Computed properties of BaYCu2Si2 (P-3m1)

This crystal was built from BaYCu2Ge2 (P-3m1; itself a constructed crystal) by replacing Ge by Si.

Structure relaxed by r2SCAN in the program VASP. Also run on that structure: the hybrid HSE06 (VASP). Relaxed separately: PBEsol (Quantum ESPRESSO) and the machine-learned potential PET-OMat-S.

Computing times, on virtual CPUs of a shared Intel Xeon server
Method | k-points | One run
r2SCAN (VASP) | 10×10×5 | not given
r2SCAN (GPAW) | 10×10×5 | 2.5 min on 6 CPUs
PBEsol (Quantum ESPRESSO) | 10×10×5 | not given
MS-B86bl (VASP) | 10×10×5 | not given
HSE06 (VASP) | 8×8×4 | not given
HSE03 (VASP) | 8×8×4 | not given
PET-OMat-S | n/a | under 1 s on 1 CPU
One run is the wall time to compute the 6-atom cell from scratch, at fixed geometry with those k-points, plus any analysis of its bands, orbitals and charges, which differs between methods. HSE06 (VASP) takes its exact exchange from every second k-point along each axis. HSE03 (VASP) takes its exact exchange from every second k-point along each axis.

HSE06 tends to make a metal's bands too wide and its moments too large, so a GGA is often nearer to measurement. The density of states is a broadened average over interpolated bands, and can be 20% or more from the value at the Fermi level itself.

The crystal is trigonal (P-3m1). Its primitive cell in extended XYZ format, in Å:
6
Lattice="4.2671 0 0 -2.1336 3.6954 0 0 0 8.2142" pbc="T T T"
Cu 0 2.464 2.527
Cu 2.134 1.232 5.687
Si 0 2.464 5.78
Si 2.134 1.232 2.434
Y 0 0 4.107
Ba 0 0 0

Formation energy (eV/atom): r2SCAN gives −0.529, PBEsol gives −0.513, PET-OMat-S gives −0.476
Volume per atom (Å³): r2SCAN gives 21.59, PBEsol gives 20.80, PET-OMat-S gives 21.72
Bulk modulus (GPa): PET-OMat-S gives 61
Density of states at E_F (states/eV per atom): r2SCAN gives 0.49, HSE06 gives 0.39, PBEsol gives 0.44

It has no band gap in r2SCAN, and the states at the Fermi level are mainly Si p and Cu d. It has none in HSE06 or HSE03 either.

At 0 K, PET-OMat-S finds a vibration that is very soft or unstable.